Relaxed structures from a DFT study of CH2 adsorbed on N-terminated ε-TaN(10-11)

They can include metastable forms and reference structures, such as a clean host or a free molecule. Learned potentials proposed many of the starting structures, and made any amorphous part.

A slab (CH2N48Ta48), relaxed in rev-vdW-DF2 with the first 56 atoms held:
99
Lattice="10.7408 0 0 0 10.4199 0 0 0 25" pbc="T T F"
N 3.712 1.023 6
N 9.083 3.628 6
N 3.712 6.233 6
N 9.083 8.838 6
Ta 5.541 0 6.553
Ta 0.17 2.605 6.553
Ta 5.541 5.21 6.553
Ta 0.17 7.815 6.553
Ta 2.224 0 6.961
N 7.594 0.559 6.961
Ta 7.594 2.605 6.961
N 2.224 3.164 6.961
Ta 2.224 5.21 6.961
N 7.594 5.769 6.961
Ta 7.594 7.815 6.961
N 2.224 8.374 6.961
Ta 9.648 0 7.369
Ta 4.277 2.605 7.369
Ta 9.648 5.21 7.369
Ta 4.277 7.815 7.369
N 0.735 1.023 7.922
N 6.106 3.628 7.922
N 0.735 6.233 7.922
N 6.106 8.838 7.922
N 5.292 1.023 8.447
N 10.662 3.628 8.447
N 5.292 6.233 8.447
N 10.662 8.838 8.447
Ta 7.12 0 9
Ta 1.75 2.605 9
Ta 7.12 5.21 9
Ta 1.75 7.815 9
Ta 3.803 0 9.408
N 9.174 0.559 9.408
Ta 9.174 2.605 9.408
N 3.803 3.164 9.408
Ta 3.803 5.21 9.408
N 9.174 5.769 9.408
Ta 9.174 7.815 9.408
N 3.803 8.374 9.408
Ta 0.486 0 9.816
Ta 5.857 2.605 9.816
Ta 0.486 5.21 9.816
Ta 5.857 7.815 9.816
N 2.315 1.023 10.369
N 7.685 3.628 10.369
N 2.315 6.233 10.369
N 7.685 8.838 10.369
N 6.872 1.023 10.894
N 1.501 3.628 10.894
N 6.872 6.233 10.894
N 1.501 8.838 10.894
Ta 8.7 0 11.447
Ta 3.33 2.605 11.447
Ta 8.7 5.21 11.447
Ta 3.33 7.815 11.447
Ta 0.014 2.598 11.844
N 5.384 8.375 11.838
Ta 5.376 0.001 11.853
N 0.017 0.559 11.855
N 5.381 3.146 11.862
Ta 5.396 5.185 11.85
N 0.013 5.776 11.863
Ta 0.016 7.813 11.852
Ta 2.078 0.001 12.272
Ta 7.433 2.595 12.267
Ta 2.068 5.216 12.276
Ta 7.441 7.813 12.264
N 3.881 1.038 12.793
N 9.271 3.63 12.796
N 3.914 6.22 12.787
N 9.272 8.837 12.792
N 8.408 0.997 13.341
N 3.039 3.605 13.337
N 8.411 6.2 13.34
N 3.077 8.794 13.331
Ta 10.348 0.023 13.934
Ta 4.961 2.581 13.937
Ta 10.361 5.251 13.941
Ta 5.023 7.797 13.889
Ta 6.822 0.002 14.258
N 1.602 0.617 14.272
Ta 1.48 2.611 14.256
N 6.992 3.167 14.323
Ta 6.872 5.178 14.264
N 7.016 8.411 14.318
N 1.663 5.841 14.354
Ta 1.552 7.867 14.424
Ta 9.094 2.644 14.592
Ta 3.74 5.223 14.591
Ta 9.106 7.849 14.599
Ta 3.652 10.306 14.723
N 5.382 6.183 15.148
N 5.326 0.924 15.163
N 10.737 3.592 15.155
N 10.679 8.846 15.181
C 2.708 8.95 16.116
H 3.373 8.292 16.704
H 1.92 9.35 16.777

A slab (CH2N48Ta48), relaxed in rev-vdW-DF2 with the first 56 atoms held:
99
Lattice="10.7408 0 0 0 10.4199 0 0 0 25" pbc="T T F"
N 3.712 1.023 6
N 9.083 3.628 6
N 3.712 6.233 6
N 9.083 8.838 6
Ta 5.541 0 6.553
Ta 0.17 2.605 6.553
Ta 5.541 5.21 6.553
Ta 0.17 7.815 6.553
Ta 2.224 0 6.961
N 7.594 0.559 6.961
Ta 7.594 2.605 6.961
N 2.224 3.164 6.961
Ta 2.224 5.21 6.961
N 7.594 5.769 6.961
Ta 7.594 7.815 6.961
N 2.224 8.374 6.961
Ta 9.648 0 7.369
Ta 4.277 2.605 7.369
Ta 9.648 5.21 7.369
Ta 4.277 7.815 7.369
N 0.735 1.023 7.922
N 6.106 3.628 7.922
N 0.735 6.233 7.922
N 6.106 8.838 7.922
N 5.292 1.023 8.447
N 10.662 3.628 8.447
N 5.292 6.233 8.447
N 10.662 8.838 8.447
Ta 7.12 0 9
Ta 1.75 2.605 9
Ta 7.12 5.21 9
Ta 1.75 7.815 9
Ta 3.803 0 9.408
N 9.174 0.559 9.408
Ta 9.174 2.605 9.408
N 3.803 3.164 9.408
Ta 3.803 5.21 9.408
N 9.174 5.769 9.408
Ta 9.174 7.815 9.408
N 3.803 8.374 9.408
Ta 0.486 0 9.816
Ta 5.857 2.605 9.816
Ta 0.486 5.21 9.816
Ta 5.857 7.815 9.816
N 2.315 1.023 10.369
N 7.685 3.628 10.369
N 2.315 6.233 10.369
N 7.685 8.838 10.369
N 6.872 1.023 10.894
N 1.501 3.628 10.894
N 6.872 6.233 10.894
N 1.501 8.838 10.894
Ta 8.7 0 11.447
Ta 3.33 2.605 11.447
Ta 8.7 5.21 11.447
Ta 3.33 7.815 11.447
Ta 0.025 2.583 11.85
Ta 5.385 10.412 11.846
N 0.012 0.541 11.86
N 5.383 3.167 11.863
Ta 5.388 5.205 11.861
N 0.006 5.76 11.865
Ta 0.016 7.803 11.859
N 5.383 8.372 11.856
Ta 7.437 2.606 12.272
Ta 2.055 5.208 12.283
Ta 7.438 7.826 12.255
Ta 2.066 10.417 12.263
N 3.902 1.026 12.796
N 9.287 3.619 12.797
N 3.907 6.235 12.808
N 9.26 8.84 12.795
N 8.416 0.997 13.326
N 3.041 3.605 13.344
N 8.415 6.215 13.275
N 3.044 8.819 13.33
Ta 4.979 2.642 13.939
Ta 10.311 5.19 13.943
Ta 4.987 7.829 13.944
Ta 10.344 10.391 13.931
Ta 6.855 0.014 14.262
N 1.625 0.569 14.318
Ta 1.498 2.582 14.267
N 7.023 3.21 14.348
N 1.616 5.803 14.341
Ta 1.497 7.812 14.268
N 6.988 8.425 14.294
Ta 6.963 5.231 14.383
Ta 3.722 0.036 14.592
Ta 9.102 2.591 14.592
Ta 3.756 5.253 14.608
Ta 9.012 7.754 14.64
N 10.727 8.733 15.141
N 5.368 0.983 15.157
N 10.74 3.546 15.161
N 5.379 6.207 15.185
C 8.791 5.988 15.832
H 8.822 6.927 16.515
H 8.976 5.214 16.589

A slab (CH2N48Ta48), relaxed in rev-vdW-DF2 with the first 56 atoms held:
99
Lattice="10.7408 0 0 0 10.4199 0 0 0 25" pbc="T T F"
N 3.712 1.023 6
N 9.083 3.628 6
N 3.712 6.233 6
N 9.083 8.838 6
Ta 5.541 0 6.553
Ta 0.17 2.605 6.553
Ta 5.541 5.21 6.553
Ta 0.17 7.815 6.553
Ta 2.224 0 6.961
N 7.594 0.559 6.961
Ta 7.594 2.605 6.961
N 2.224 3.164 6.961
Ta 2.224 5.21 6.961
N 7.594 5.769 6.961
Ta 7.594 7.815 6.961
N 2.224 8.374 6.961
Ta 9.648 0 7.369
Ta 4.277 2.605 7.369
Ta 9.648 5.21 7.369
Ta 4.277 7.815 7.369
N 0.735 1.023 7.922
N 6.106 3.628 7.922
N 0.735 6.233 7.922
N 6.106 8.838 7.922
N 5.292 1.023 8.447
N 10.662 3.628 8.447
N 5.292 6.233 8.447
N 10.662 8.838 8.447
Ta 7.12 0 9
Ta 1.75 2.605 9
Ta 7.12 5.21 9
Ta 1.75 7.815 9
Ta 3.803 0 9.408
N 9.174 0.559 9.408
Ta 9.174 2.605 9.408
N 3.803 3.164 9.408
Ta 3.803 5.21 9.408
N 9.174 5.769 9.408
Ta 9.174 7.815 9.408
N 3.803 8.374 9.408
Ta 0.486 0 9.816
Ta 5.857 2.605 9.816
Ta 0.486 5.21 9.816
Ta 5.857 7.815 9.816
N 2.315 1.023 10.369
N 7.685 3.628 10.369
N 2.315 6.233 10.369
N 7.685 8.838 10.369
N 6.872 1.023 10.894
N 1.501 3.628 10.894
N 6.872 6.233 10.894
N 1.501 8.838 10.894
Ta 8.7 0 11.447
Ta 3.33 2.605 11.447
Ta 8.7 5.21 11.447
Ta 3.33 7.815 11.447
N 0.014 0.548 11.849
Ta 0.021 2.588 11.847
Ta 5.388 10.408 11.846
N 5.378 3.155 11.855
Ta 5.39 5.198 11.858
N 10.74 5.763 11.865
Ta 0.015 7.802 11.862
N 5.389 8.367 11.864
Ta 7.437 2.603 12.267
Ta 2.049 5.206 12.273
Ta 7.451 7.82 12.275
Ta 2.068 10.418 12.26
N 3.904 1.02 12.792
N 9.281 3.623 12.804
N 3.895 6.234 12.801
N 9.263 8.855 12.77
N 8.413 0.998 13.316
N 3.045 3.607 13.34
N 3.047 8.818 13.326
N 8.406 6.19 13.392
Ta 4.976 2.622 13.937
Ta 4.988 7.847 13.937
Ta 10.345 10.408 13.912
Ta 10.341 5.188 13.965
Ta 6.86 0.018 14.268
N 1.635 0.57 14.31
Ta 1.5 2.575 14.257
N 7.01 3.183 14.329
Ta 6.815 5.186 14.262
N 1.621 5.8 14.334
Ta 1.505 7.819 14.257
N 6.998 8.436 14.311
Ta 3.727 0.029 14.593
Ta 9.113 2.57 14.588
Ta 3.722 5.247 14.594
Ta 9.048 7.809 14.685
N 0.017 8.785 15.122
N 5.363 0.983 15.162
N 0.008 3.516 15.161
N 5.349 6.201 15.162
C 9.487 6.224 15.96
H 8.889 5.317 16.178
H 10.217 6.345 16.777
